Relaxed structures: Fm-3m YSb(100) on Fddd Ag2SeO4(001)

5 cells of YSb(100) on 3 of Ag2SeO4(001), with [001] along [110]; the film is strained by +0.2% and −3.3% in the plane and +0.6% along its normal. The learned potential PET-MAD placed the film on the substrate, for up to three pairs of terminations. DFT then relaxed up to 6 Å on each side of the interface, with the rest of the substrate held and the rest of the film rigid, and the same atoms of each slab alone.

The interface (42 Ag, 84 O, 20 Sb, 21 Se and 20 Y atoms), relaxed in r2SCAN+rVV10:
187
Lattice="2.9787 5.1951 0 -14.8934 5.1951 0 0 0 46.08" pbc="T T F"
O -9.876 4.182 6.686
O -3.918 4.182 6.686
O 2.039 4.182 6.686
O -13.954 6.227 6.69
O -7.996 6.227 6.69
O -2.039 6.227 6.69
Se 0 0.008 7.585
Se -8.936 5.203 7.585
Se -2.979 5.203 7.585
Ag -3.053 1.873 7.683
Ag -5.883 3.35 7.679
Ag 0.075 3.35 7.679
Ag -11.989 7.068 7.683
Ag -6.032 7.068 7.683
Ag -8.861 8.545 7.679
O -0.98 0.986 8.531
O -7.957 4.221 8.527
O -2 4.221 8.527
O -9.916 6.181 8.531
O -3.959 6.181 8.531
O -10.936 9.416 8.527
O -3.524 1.611 10.014
O -5.415 3.586 10.015
O 0.542 3.586 10.015
O -12.46 6.806 10.014
O -6.503 6.806 10.014
O -8.394 8.781 10.015
Ag -1.442 0.735 10.876
Ag -7.497 4.465 10.874
Ag -1.539 4.465 10.874
Ag -10.378 5.93 10.876
Ag -4.421 5.93 10.876
Ag -10.475 9.66 10.874
Se -4.469 2.599 10.952
Se 1.488 2.599 10.952
Se -7.448 7.794 10.952
O 0.554 1.604 11.895
O -9.49 3.591 11.895
O -3.532 3.591 11.895
O -8.383 6.8 11.895
O -2.425 6.8 11.895
O -12.468 8.786 11.895
O -2.043 0.993 13.214
O -6.893 4.202 13.214
O -0.936 4.202 13.214
O -10.979 6.188 13.214
O -5.022 6.188 13.214
O -9.872 9.397 13.214
Ag 0 1.893 14.17
Ag -8.936 3.302 14.17
Ag -2.979 3.302 14.17
Se -11.915 5.195 14.17
Se -5.957 5.195 14.17
Se 0 5.195 14.17
Ag -8.936 7.089 14.17
Ag -2.979 7.089 14.17
Ag -11.915 8.497 14.17
O -10.979 4.202 15.126
O -5.022 4.202 15.126
O 0.936 4.202 15.126
O -12.851 6.188 15.126
O -6.893 6.188 15.126
O -0.936 6.188 15.126
O -0.554 1.604 16.445
O -8.383 3.591 16.445
O -2.425 3.591 16.445
O -9.49 6.799 16.445
O -3.532 6.799 16.445
O -11.361 8.786 16.445
Se -7.447 2.598 17.401
Se -1.489 2.598 17.401
Ag -10.425 4.491 17.401
Ag -4.468 4.491 17.401
Ag 1.489 4.491 17.401
Ag -13.404 5.899 17.401
Ag -7.447 5.899 17.401
Ag -1.489 5.899 17.401
Se -10.425 7.793 17.401
O -2.425 1.604 18.357
O -6.511 3.591 18.357
O -0.554 3.591 18.357
O -11.361 6.799 18.357
O -5.404 6.8 18.357
O -9.49 8.786 18.357
O -9.872 4.202 19.676
O -3.914 4.202 19.676
O 2.043 4.202 19.676
O -13.958 6.188 19.676
O -8 6.188 19.676
O -2.043 6.188 19.676
Se 0 0 20.632
Ag -2.979 1.893 20.632
Ag -5.957 3.302 20.632
Ag 0 3.302 20.632
Se -8.936 5.195 20.632
Se -2.979 5.195 20.632
Ag -11.915 7.089 20.632
Ag -5.957 7.089 20.632
Ag -8.936 8.497 20.632
O -0.936 0.993 21.588
O -8 4.202 21.588
O -2.043 4.202 21.588
O -9.872 6.188 21.588
O -3.914 6.188 21.588
O -10.979 9.397 21.588
O -3.532 1.604 22.907
O -5.404 3.591 22.907
O 0.554 3.591 22.907
O -12.468 6.8 22.907
O -6.511 6.8 22.907
O -8.383 8.786 22.907
Ag -7.539 4.458 23.725
Ag -10.336 5.931 23.725
Ag -4.384 5.985 23.804
Ag -10.514 9.595 23.803
Ag -1.473 0.655 23.858
Se -4.446 2.631 23.873
Se 1.464 2.561 23.873
Ag -1.511 4.537 23.858
Se -7.447 7.792 23.875
O 0.52 1.532 24.786
O -9.42 3.479 24.845
O -3.503 3.658 24.79
O -8.454 6.909 24.843
O -2.411 6.92 24.882
O -12.488 8.661 24.886
O -2.759 1.327 25.91
O -0.227 3.856 25.91
O -6.994 4.636 25.869
O -10.884 5.746 25.868
O -4.641 6.035 26.115
O -10.258 9.543 26.113
Se -0.005 5.189 26.825
Se -11.909 4.939 26.857
Se -5.969 5.443 26.858
Ag 0.126 1.949 27.305
Ag -3.111 3.236 27.306
Ag -8.609 3.746 27.315
Ag -9.27 6.636 27.315
O -6.727 6.731 27.594
O -8.174 8.846 27.594
Ag -3.152 7.025 27.688
Ag -11.749 8.553 27.686
O 1.396 5.15 27.768
O -1.405 5.23 27.768
O -5.509 4.247 27.945
O -12.37 6.135 27.944
Y -7.451 7.789 29.62
Sb -8.94 5.191 29.767
Sb -3.448 2.297 29.94
Sb 0.459 2.889 29.94
Y -1.973 4.879 29.981
Y 1.963 5.502 29.981
Y -6.084 3.884 30.107
Y -11.798 6.498 30.106
Sb -4.575 6.51 30.078
Sb -10.328 9.067 30.077
Y -8.941 5.191 33.05
Sb -7.452 7.789 32.999
Sb -0.955 0.447 33.127
Y -3.534 2.147 33.072
Y 0.545 3.04 33.072
Sb -2.034 4.741 33.127
Y -4.709 6.345 33.107
Y -10.194 9.233 33.107
Sb -6.204 3.754 33.178
Sb -11.678 6.629 33.177
Sb -3.58 2.074 36.164
Sb 0.591 3.113 36.164
Sb -8.941 5.191 36.164
Sb -4.771 6.23 36.164
Sb -10.133 9.348 36.164
Y -0.898 0.514 36.253
Y -6.26 3.632 36.253
Y -2.09 4.671 36.253
Y -11.621 6.749 36.253
Y -7.451 7.788 36.253
Y -3.582 2.075 39.162
Y 0.588 3.114 39.162
Y -8.944 5.192 39.162
Y -4.774 6.231 39.162
Y -10.135 9.349 39.162
Sb -0.899 0.516 39.44
Sb -6.261 3.633 39.44
Sb -2.091 4.672 39.44
Sb -11.623 6.75 39.44
Sb -7.452 7.789 39.44

The strained slab of Fm-3m YSb(100) alone (20 Sb and 20 Y atoms), relaxed in r2SCAN+rVV10:
40
Lattice="2.9787 5.1951 0 -14.8934 5.1951 0 0 0 23.04" pbc="T T F"
Sb -3.58 2.073 6.744
Sb 0.591 3.112 6.744
Sb -8.941 5.19 6.744
Sb -4.771 6.229 6.744
Sb -10.133 9.346 6.744
Y -0.899 0.515 6.995
Y -6.26 3.632 6.995
Y -2.09 4.671 6.995
Y -11.622 6.749 6.995
Y -7.452 7.788 6.995
Y -3.579 2.073 9.919
Y 0.591 3.112 9.919
Y -8.941 5.19 9.919
Y -4.771 6.229 9.919
Y -10.133 9.346 9.919
Sb -0.899 0.515 10.013
Sb -6.26 3.632 10.013
Sb -2.09 4.671 10.013
Sb -11.622 6.749 10.013
Sb -7.452 7.788 10.013
Sb -3.579 2.073 13.024
Sb 0.591 3.112 13.024
Sb -8.941 5.19 13.024
Sb -4.771 6.229 13.024
Sb -10.132 9.346 13.024
Y -0.897 0.513 13.112
Y -6.259 3.631 13.112
Y -2.089 4.67 13.112
Y -11.621 6.747 13.112
Y -7.451 7.787 13.112
Y -3.582 2.074 16.021
Y 0.589 3.113 16.021
Y -8.943 5.191 16.021
Y -4.773 6.23 16.021
Y -10.135 9.348 16.021
Sb -0.899 0.515 16.3
Sb -6.26 3.632 16.3
Sb -2.09 4.671 16.3
Sb -11.622 6.749 16.3
Sb -7.452 7.788 16.3
